Relaxed structures from a DFT study of the reaction BH2* → BH* + H* (decomposition of an adsorbed fragment; the group's H moves to a surface C atom that is two bonds from its site) at two neighbouring atoms of a step's edge (C-BH2 and bare C) on otherwise H-covered 4H-SiC(0001) with bilayer steps

They can include metastable forms and reference structures, such as a clean host or a free molecule. Learned potentials proposed many of the starting structures, and made any amorphous part.

A slab (BC80H64Si80, net moment 1 μB), relaxed in r2SCAN+rVV10 with the first 96 atoms held:
225
Lattice="12.2996 0 0 0 21.3035 0 0 0 20" pbc="T T F"
H 0 1.775 6
H 3.075 1.775 6
H 6.15 1.775 6
H 9.225 1.775 6
H 1.537 4.438 6
H 4.612 4.438 6
H 7.687 4.438 6
H 10.762 4.438 6
H 0 7.101 6
H 3.075 7.101 6
H 6.15 7.101 6
H 9.225 7.101 6
H 1.537 9.764 6
H 4.612 9.764 6
H 7.687 9.764 6
H 10.762 9.764 6
H 0 12.427 6
H 3.075 12.427 6
H 6.15 12.427 6
H 9.225 12.427 6
H 1.537 15.09 6
H 4.612 15.09 6
H 7.687 15.09 6
H 10.762 15.09 6
H 0 17.753 6
H 3.075 17.753 6
H 6.15 17.753 6
H 9.225 17.753 6
H 1.537 20.416 6
H 4.612 20.416 6
H 7.687 20.416 6
H 10.762 20.416 6
C 0 1.775 7.08
C 3.075 1.775 7.08
C 6.15 1.775 7.08
C 9.225 1.775 7.08
C 1.537 4.438 7.08
C 4.612 4.438 7.08
C 7.687 4.438 7.08
C 10.762 4.438 7.08
C 0 7.101 7.08
C 3.075 7.101 7.08
C 6.15 7.101 7.08
C 9.225 7.101 7.08
C 1.537 9.764 7.08
C 4.612 9.764 7.08
C 7.687 9.764 7.08
C 10.762 9.764 7.08
C 0 12.427 7.08
C 3.075 12.427 7.08
C 6.15 12.427 7.08
C 9.225 12.427 7.08
C 1.537 15.09 7.08
C 4.612 15.09 7.08
C 7.687 15.09 7.08
C 10.762 15.09 7.08
C 0 17.753 7.08
C 3.075 17.753 7.08
C 6.15 17.753 7.08
C 9.225 17.753 7.08
C 1.537 20.416 7.08
C 4.612 20.416 7.08
C 7.687 20.416 7.08
C 10.762 20.416 7.08
Si 0 0 7.707
Si 3.075 0 7.707
Si 6.15 0 7.707
Si 9.225 0 7.707
Si 1.537 2.663 7.707
Si 4.612 2.663 7.707
Si 7.687 2.663 7.707
Si 10.762 2.663 7.707
Si 0 5.326 7.707
Si 3.075 5.326 7.707
Si 6.15 5.326 7.707
Si 9.225 5.326 7.707
Si 1.537 7.989 7.707
Si 4.612 7.989 7.707
Si 7.687 7.989 7.707
Si 10.762 7.989 7.707
Si 0 10.652 7.707
Si 3.075 10.652 7.707
Si 6.15 10.652 7.707
Si 9.225 10.652 7.707
Si 1.537 13.315 7.707
Si 4.612 13.315 7.707
Si 7.687 13.315 7.707
Si 10.762 13.315 7.707
Si 0 15.978 7.707
Si 3.075 15.978 7.707
Si 6.15 15.978 7.707
Si 9.225 15.978 7.707
Si 1.537 18.641 7.707
Si 4.612 18.641 7.707
Si 7.687 18.641 7.707
Si 10.762 18.641 7.707
C 0 0.006 9.546
C 3.075 0.005 9.546
C 6.15 0.006 9.546
C 9.225 0.006 9.546
C 1.538 2.649 9.578
C 4.612 2.648 9.578
C 7.687 2.65 9.578
C 10.762 2.649 9.578
C 0 5.297 9.601
C 3.076 5.297 9.6
C 6.149 5.297 9.6
C 9.225 5.297 9.602
C 1.538 7.968 9.602
C 4.613 7.978 9.615
C 7.687 7.962 9.598
C 10.762 7.968 9.604
C 0 10.645 9.608
C 3.077 10.645 9.615
C 6.146 10.647 9.612
C 9.227 10.646 9.605
C 1.536 13.322 9.593
C 4.613 13.324 9.588
C 7.689 13.322 9.594
C 10.761 13.32 9.597
C 0 15.995 9.6
C 3.075 15.995 9.6
C 6.15 15.995 9.6
C 9.225 15.995 9.6
C 1.537 18.676 9.649
C 4.612 18.676 9.649
C 7.687 18.676 9.649
C 10.762 18.677 9.649
Si 0 1.755 10.172
Si 3.075 1.755 10.172
Si 6.15 1.756 10.172
Si 9.225 1.756 10.172
Si 1.538 4.4 10.23
Si 4.612 4.399 10.23
Si 7.687 4.4 10.231
Si 10.763 4.4 10.23
Si 0 7.066 10.234
Si 3.075 7.065 10.233
Si 6.149 7.065 10.236
Si 9.226 7.066 10.237
Si 1.536 9.745 10.243
Si 10.762 9.745 10.244
Si 7.689 9.754 10.229
Si 0 12.429 10.207
Si 3.076 12.434 10.198
Si 6.15 12.434 10.201
Si 9.223 12.428 10.211
Si 1.537 15.101 10.214
Si 4.612 15.101 10.213
Si 7.688 15.101 10.214
Si 10.762 15.1 10.214
Si 0 17.771 10.244
Si 3.075 17.772 10.245
Si 6.15 17.771 10.245
Si 9.225 17.771 10.245
Si 4.613 9.757 10.272
Si 1.537 20.495 10.257
Si 4.613 20.496 10.257
Si 7.687 20.496 10.257
Si 10.762 20.496 10.257
H 9.216 12.448 11.702
H 0.003 12.462 11.698
H 3.089 12.477 11.688
H 6.138 12.471 11.69
H 1.537 15.092 11.704
H 4.612 15.087 11.703
H 7.688 15.093 11.704
H 10.762 15.094 11.705
H 0 17.736 11.736
H 3.075 17.736 11.736
H 6.15 17.736 11.736
H 9.225 17.736 11.736
C 0 1.584 12.047
C 3.074 1.584 12.047
C 6.15 1.586 12.048
C 9.225 1.585 12.048
C 1.537 4.29 12.117
C 4.611 4.288 12.116
C 7.689 4.291 12.118
C 10.764 4.29 12.117
C 0.001 6.99 12.121
C 3.072 6.983 12.116
C 6.146 6.975 12.121
C 9.231 6.985 12.127
C 7.69 9.495 12.056
C 1.534 9.634 12.115
C 10.767 9.64 12.12
C 4.609 9.671 12.169
Si 1.537 0.516 12.346
Si 4.613 0.517 12.347
Si 7.687 0.517 12.347
Si 10.762 0.517 12.347
H 1.542 10.646 12.543
H 10.772 10.654 12.543
Si 0.001 3.359 12.719
Si 3.074 3.359 12.719
Si 6.15 3.361 12.719
Si 9.226 3.36 12.72
Si 1.536 6.08 12.734
Si 4.606 6.077 12.735
Si 7.689 6.082 12.738
Si 10.769 6.079 12.738
Si 0.001 8.768 12.75
Si 3.062 8.758 12.742
Si 6.149 8.76 12.751
Si 9.237 8.776 12.76
B 4.632 10.925 13.09
H 3.626 11.388 13.547
H 5.661 11.365 13.516
H 1.537 21.198 13.697
H 4.613 21.2 13.698
H 7.687 21.201 13.698
H 10.762 21.2 13.698
H 0.001 3.348 14.209
H 3.074 3.348 14.209
H 6.149 3.35 14.21
H 9.226 3.349 14.21
H 1.538 6.09 14.225
H 4.603 6.089 14.226
H 7.687 6.089 14.229
H 10.772 6.086 14.229
H 3.057 8.734 14.231
H 6.17 8.742 14.239
H 0.003 8.77 14.24
H 9.218 8.787 14.249
